Relaxed structures: I4/mmm MoSi2(101) on P63mc AlN(0001)A

5 cells of MoSi2(101) on 8 of AlN(0001)A, with [1-3-1] along [11-20]; the film is strained by +3.7% and −4.8% in the plane and +0.1% along its normal. The learned potential PET-MAD placed the film on the substrate, for up to three pairs of terminations. DFT then relaxed up to 6 Å on each side of the interface, with the rest of the substrate held and the rest of the film rigid, and the same atoms of each slab alone.

The interface (72 Al, 20 Mo, 72 N and 40 Si atoms), relaxed in r2SCAN+rVV10:
204
Lattice="6.2031 0 0 0 10.7442 0 0 0 48" pbc="T T F"
Al 4.652 2.683 7.127
Al 1.55 8.056 7.127
N 4.652 1.018 7.968
N 3.21 3.516 7.971
N 6.093 3.517 7.971
N 1.55 6.39 7.968
N 0.108 8.888 7.971
N 2.991 8.889 7.971
N 1.548 0.893 8.213
N 4.65 6.265 8.213
Al 1.549 4.474 8.37
Al 4.651 9.846 8.37
Al 0.085 1.739 8.729
Al 3.015 1.738 8.728
Al 4.651 4.575 8.728
Al 3.187 7.111 8.729
Al 6.117 7.11 8.728
Al 1.55 9.947 8.728
N 1.549 4.475 10.386
N 4.651 9.847 10.386
N 3.11 1.794 10.592
N 6.194 1.795 10.592
N 4.651 4.465 10.592
N 0.009 7.166 10.592
N 3.092 7.167 10.592
N 1.549 9.837 10.592
Al 1.55 0.893 11.145
Al 4.651 0.88 11.128
Al 0.01 3.589 11.128
Al 3.088 3.586 11.126
Al 1.55 6.252 11.128
Al 4.652 6.265 11.145
Al 3.112 8.961 11.128
Al 6.19 8.958 11.126
N 1.551 0.895 13.022
N 4.652 0.895 13.022
N 0 3.581 13.022
N 3.102 3.581 13.022
N 1.551 6.267 13.022
N 4.652 6.267 13.022
N 0 8.954 13.022
N 3.102 8.954 13.022
Al 0 1.791 13.61
Al 3.102 1.791 13.61
Al 1.551 4.477 13.61
Al 4.652 4.477 13.61
Al 0 7.163 13.61
Al 3.102 7.163 13.61
Al 1.551 9.849 13.61
Al 4.652 9.849 13.61
N 0 1.791 15.508
N 3.102 1.791 15.508
N 1.551 4.477 15.508
N 4.652 4.477 15.508
N 0 7.163 15.508
N 3.102 7.163 15.508
N 1.551 9.849 15.508
N 4.652 9.849 15.508
Al 1.551 0.895 16.096
Al 4.652 0.895 16.096
Al 0 3.581 16.096
Al 3.102 3.581 16.096
Al 1.551 6.267 16.096
Al 4.652 6.267 16.096
Al 0 8.954 16.096
Al 3.102 8.954 16.096
N 1.551 0.895 17.994
N 4.652 0.895 17.994
N 0 3.581 17.994
N 3.102 3.581 17.994
N 1.551 6.267 17.994
N 4.652 6.267 17.994
N 0 8.954 17.994
N 3.102 8.954 17.994
Al 0 1.791 18.582
Al 3.102 1.791 18.582
Al 1.551 4.477 18.582
Al 4.652 4.477 18.582
Al 0 7.163 18.582
Al 3.102 7.163 18.582
Al 1.551 9.849 18.582
Al 4.652 9.849 18.582
N 0 1.791 20.48
N 3.102 1.791 20.48
N 1.551 4.477 20.48
N 4.652 4.477 20.48
N 0 7.163 20.48
N 3.102 7.163 20.48
N 1.551 9.849 20.48
N 4.652 9.849 20.48
Al 1.551 0.895 21.068
Al 4.652 0.895 21.068
Al 0 3.581 21.068
Al 3.102 3.581 21.068
Al 1.551 6.267 21.068
Al 4.652 6.267 21.068
Al 0 8.954 21.068
Al 3.102 8.954 21.068
N 1.551 0.895 22.966
N 4.652 0.895 22.966
N 0 3.581 22.966
N 3.102 3.581 22.966
N 1.551 6.267 22.966
N 4.652 6.267 22.966
N 0 8.954 22.966
N 3.102 8.954 22.966
Al 1.556 9.846 23.549
Al 4.653 9.85 23.535
Al 3.111 1.802 23.567
Al 6.202 1.786 23.562
Al 1.559 4.472 23.552
Al 4.644 4.473 23.57
Al 0 7.157 23.551
Al 3.101 7.16 23.553
N 1.567 4.456 25.44
N 0.004 7.144 25.448
N 3.099 7.148 25.449
N 1.58 9.836 25.449
N 4.668 9.837 25.413
N 0.013 1.768 25.475
N 3.142 1.812 25.476
N 4.641 4.459 25.479
Al 1.605 0.893 26.019
Al 0.013 3.581 26.017
Al 1.552 6.234 26.026
Al 0.008 8.944 25.995
Al 3.144 8.936 26.017
Al 4.659 0.853 26.056
Al 3.089 3.591 26.145
Al 4.648 6.254 26.056
N 1.673 0.895 27.894
N 0.066 3.581 27.896
N 1.532 6.171 27.927
N 4.639 6.248 27.933
N 3.223 8.956 27.922
N 6.194 8.961 27.886
N 4.696 0.736 27.974
N 3.005 3.663 28.139
Al 0.086 1.703 28.416
Al 1.632 9.87 28.455
Al 0.011 7.124 28.575
Al 3.07 7.134 28.614
Si 1.415 4.521 28.74
Al 4.728 4.482 28.729
Si 4.718 9.76 28.656
Al 3.173 1.766 28.799
Si 5.909 2.549 30.618
Si 4.696 6.828 30.618
Si 1.016 8.977 30.649
Mo 0.036 4.957 31.23
Mo 1.231 0.647 31.253
Mo 3.657 2.881 31.337
Mo 4.862 9.274 31.275
Mo 2.444 7.149 31.389
Si 5.073 0.949 32.224
Si 3.866 5.198 32.246
Si 1.396 3.086 32.341
Si 0.163 7.368 32.326
Si 2.619 9.546 32.369
Si 2.826 1.27 33.175
Si 5.283 3.405 33.228
Si 1.602 5.543 33.197
Si 0.306 9.863 33.206
Si 4.056 7.694 33.262
Mo 0.511 1.539 34.229
Mo 5.482 5.833 34.241
Mo 4.238 10.144 34.237
Mo 2.991 3.699 34.282
Mo 1.746 7.997 34.263
Si 4.414 1.841 35.226
Si 0.687 3.976 35.237
Si 3.173 6.124 35.232
Si 5.653 8.277 35.245
Si 1.926 10.433 35.232
Si 2.118 2.147 36.21
Si 4.599 4.295 36.21
Si 0.878 6.444 36.21
Si 3.359 8.593 36.21
Si 5.84 10.742 36.21
Mo 3.533 0.295 37.179
Mo 6.014 2.444 37.179
Mo 2.292 4.593 37.179
Mo 4.773 6.741 37.179
Mo 1.051 8.89 37.179
Si 1.229 0.584 38.212
Si 3.71 2.733 38.212
Si 6.191 4.882 38.212
Si 2.469 7.031 38.212
Si 4.951 9.18 38.212
Si 5.138 0.888 39.172
Si 1.416 3.037 39.172
Si 3.897 5.185 39.172
Si 0.176 7.334 39.172
Si 2.657 9.483 39.172
Mo 2.847 1.153 40.097
Mo 5.328 3.302 40.097
Mo 1.606 5.451 40.097
Mo 4.087 7.6 40.097
Mo 0.366 9.749 40.097
Si 0.533 1.408 40.994
Si 3.014 3.557 40.994
Si 5.495 5.706 40.994
Si 1.773 7.855 40.994
Si 4.255 10.003 40.994

The strained slab of I4/mmm MoSi2(101) alone (20 Mo and 40 Si atoms), relaxed in r2SCAN+rVV10:
60
Lattice="6.2031 0 0 0 10.7442 0 0 0 24" pbc="T T F"
Si 3.633 0.333 6.725
Si 6.114 2.481 6.725
Si 2.392 4.63 6.725
Si 4.874 6.779 6.725
Si 1.152 8.928 6.725
Mo 1.329 0.582 7.624
Mo 3.81 2.731 7.624
Mo 0.088 4.879 7.624
Mo 2.569 7.028 7.624
Mo 5.051 9.177 7.624
Si 5.25 0.85 8.541
Si 1.528 2.999 8.541
Si 4.009 5.147 8.541
Si 0.287 7.296 8.541
Si 2.769 9.445 8.541
Si 2.954 1.155 9.492
Si 5.435 3.303 9.492
Si 1.713 5.452 9.492
Si 4.195 7.601 9.492
Si 0.473 9.75 9.492
Mo 0.648 1.446 10.533
Mo 3.13 3.595 10.533
Mo 5.611 5.744 10.533
Mo 1.889 7.893 10.533
Mo 4.37 10.042 10.533
Si 4.546 1.733 11.506
Si 0.824 3.882 11.506
Si 3.305 6.03 11.506
Si 5.786 8.179 11.506
Si 2.064 10.328 11.506
Si 2.254 2.052 12.483
Si 4.735 4.201 12.483
Si 1.013 6.35 12.483
Si 3.494 8.499 12.483
Si 5.976 10.648 12.483
Mo 3.668 0.201 13.452
Mo 6.149 2.349 13.452
Mo 2.427 4.498 13.452
Mo 4.909 6.647 13.452
Mo 1.187 8.796 13.452
Si 1.364 0.49 14.485
Si 3.845 2.639 14.485
Si 0.123 4.788 14.485
Si 2.605 6.937 14.485
Si 5.086 9.085 14.485
Si 5.274 0.793 15.446
Si 1.552 2.942 15.446
Si 4.033 5.091 15.446
Si 0.311 7.24 15.446
Si 2.792 9.389 15.446
Mo 2.982 1.059 16.371
Mo 5.463 3.208 16.371
Mo 1.742 5.357 16.371
Mo 4.223 7.506 16.371
Mo 0.501 9.654 16.371
Si 0.668 1.314 17.268
Si 3.149 3.463 17.268
Si 5.631 5.612 17.268
Si 1.909 7.76 17.268
Si 4.39 9.909 17.268

The interface (72 Al, 20 Mo, 72 N and 40 Si atoms), relaxed in r2SCAN+rVV10:
204
Lattice="6.2031 0 0 0 10.7442 0 0 0 48" pbc="T T F"
N 1.55 0.866 7.363
N 3.122 3.594 7.36
N 6.178 3.592 7.363
N 4.652 6.238 7.363
N 0.02 8.966 7.36
N 3.076 8.964 7.363
Al 4.651 4.475 7.81
Al 1.549 9.847 7.81
Al 0.213 1.912 7.896
Al 2.885 1.915 7.895
Al 1.548 4.227 7.895
Al 3.315 7.284 7.896
Al 5.987 7.287 7.895
Al 4.65 9.599 7.895
N 3.123 1.777 9.749
N 1.55 4.501 9.749
N 0.022 7.149 9.749
N 4.652 9.873 9.749
N 6.18 1.777 9.751
N 4.652 4.476 9.778
N 3.079 7.149 9.751
N 1.55 9.848 9.778
Al 1.55 0.866 10.325
Al 3.126 3.595 10.325
Al 6.177 3.595 10.325
Al 4.652 6.238 10.325
Al 0.024 8.967 10.325
Al 3.076 8.967 10.325
Al 4.651 0.894 10.35
Al 1.55 6.266 10.35
N 1.551 0.895 12.221
N 4.652 0.895 12.221
N 0 3.581 12.221
N 3.102 3.581 12.221
N 1.551 6.267 12.221
N 4.652 6.267 12.221
N 0 8.954 12.221
N 3.102 8.954 12.221
Al 0 1.791 12.81
Al 3.102 1.791 12.81
Al 1.551 4.477 12.81
Al 4.652 4.477 12.81
Al 0 7.163 12.81
Al 3.102 7.163 12.81
Al 1.551 9.849 12.81
Al 4.652 9.849 12.81
N 0 1.791 14.707
N 3.102 1.791 14.707
N 1.551 4.477 14.707
N 4.652 4.477 14.707
N 0 7.163 14.707
N 3.102 7.163 14.707
N 1.551 9.849 14.707
N 4.652 9.849 14.707
Al 1.551 0.895 15.296
Al 4.652 0.895 15.296
Al 0 3.581 15.296
Al 3.102 3.581 15.296
Al 1.551 6.267 15.296
Al 4.652 6.267 15.296
Al 0 8.954 15.296
Al 3.102 8.954 15.296
N 1.551 0.895 17.193
N 4.652 0.895 17.193
N 0 3.581 17.193
N 3.102 3.581 17.193
N 1.551 6.267 17.193
N 4.652 6.267 17.193
N 0 8.954 17.193
N 3.102 8.954 17.193
Al 0 1.791 17.782
Al 3.102 1.791 17.782
Al 1.551 4.477 17.782
Al 4.652 4.477 17.782
Al 0 7.163 17.782
Al 3.102 7.163 17.782
Al 1.551 9.849 17.782
Al 4.652 9.849 17.782
N 0 1.791 19.679
N 3.102 1.791 19.679
N 1.551 4.477 19.679
N 4.652 4.477 19.679
N 0 7.163 19.679
N 3.102 7.163 19.679
N 1.551 9.849 19.679
N 4.652 9.849 19.679
Al 1.551 0.895 20.268
Al 4.652 0.895 20.268
Al 0 3.581 20.268
Al 3.102 3.581 20.268
Al 1.551 6.267 20.268
Al 4.652 6.267 20.268
Al 0 8.954 20.268
Al 3.102 8.954 20.268
N 1.551 0.895 22.165
N 4.652 0.895 22.165
N 0 3.581 22.165
N 3.102 3.581 22.165
N 1.551 6.267 22.165
N 4.652 6.267 22.165
N 0 8.954 22.165
N 3.102 8.954 22.165
Al 0 1.791 22.754
Al 3.102 1.791 22.754
Al 1.551 4.477 22.754
Al 4.652 4.477 22.754
Al 0 7.163 22.754
Al 3.102 7.163 22.754
Al 1.551 9.849 22.754
Al 4.652 9.849 22.754
N 3.108 1.788 24.645
N 6.184 7.176 24.629
N 0.001 1.81 24.674
N 1.532 4.476 24.662
N 4.654 4.477 24.657
N 3.096 7.153 24.652
N 1.556 9.844 24.659
N 4.657 9.84 24.659
Al 1.554 0.898 25.219
Al 4.659 0.889 25.222
Al 3.097 3.588 25.22
Al 1.518 6.279 25.212
Al 4.657 6.264 25.238
Al 0.006 8.944 25.239
Al 3.107 8.936 25.233
Al 6.188 3.603 25.316
N 1.569 0.882 27.113
N 4.662 0.861 27.12
N 3.08 3.561 27.095
N 1.462 6.32 27.075
N 4.661 6.282 27.126
N 3.117 8.906 27.153
N 0.025 8.953 27.163
N 6.171 3.617 27.295
Al 3.117 1.785 27.636
Al 0.004 1.766 27.747
Al 3.072 7.06 27.702
Al 1.589 9.829 27.69
Al 4.663 9.823 27.711
Al 1.617 4.56 27.776
Al 6.159 7.164 27.807
Al 4.476 4.56 27.897
N 2.885 5.401 29.049
N 0.07 1.242 29.535
Si 3.38 2.2 30.105
Si 4.715 8.629 30.068
Si 1.072 10.707 30.1
Si 5.969 4.386 30.198
Si 2.159 6.515 30.153
Mo 4.893 0.338 30.963
Mo 1.092 2.449 31.024
Mo 3.624 4.586 30.984
Mo 6.11 6.758 31.001
Mo 2.407 8.881 31.004
Si 0.088 9.186 31.944
Si 2.587 0.596 31.959
Si 5.009 2.757 32.023
Si 1.348 4.895 32.019
Si 3.815 7.031 31.963
Si 0.263 0.888 32.937
Si 2.754 3.051 32.945
Si 5.238 5.204 32.918
Si 1.512 7.359 32.925
Si 3.981 9.471 32.921
Mo 4.166 1.176 33.929
Mo 0.447 3.331 33.941
Mo 2.935 5.489 33.939
Mo 5.411 7.632 33.934
Mo 1.686 9.787 33.927
Si 1.863 1.476 34.939
Si 4.343 3.628 34.946
Si 0.623 5.777 34.936
Si 3.104 7.923 34.932
Si 5.585 10.068 34.933
Si 5.771 1.797 35.908
Si 2.049 3.945 35.908
Si 4.53 6.094 35.908
Si 0.809 8.243 35.908
Si 3.29 10.392 35.908
Mo 3.464 2.094 36.877
Mo 5.945 4.242 36.877
Mo 2.223 6.391 36.877
Mo 4.704 8.54 36.877
Mo 0.983 10.689 36.877
Si 4.882 0.234 37.91
Si 1.16 2.383 37.91
Si 3.641 4.532 37.91
Si 6.122 6.681 37.91
Si 2.4 8.829 37.91
Si 2.588 0.538 38.871
Si 5.069 2.687 38.871
Si 1.347 4.835 38.871
Si 3.829 6.984 38.871
Si 0.107 9.133 38.871
Mo 0.297 0.803 39.796
Mo 2.778 2.952 39.796
Mo 5.259 5.101 39.796
Mo 1.537 7.25 39.796
Mo 4.019 9.399 39.796
Si 4.186 1.058 40.693
Si 0.464 3.207 40.693
Si 2.945 5.356 40.693
Si 5.426 7.505 40.693
Si 1.704 9.653 40.693
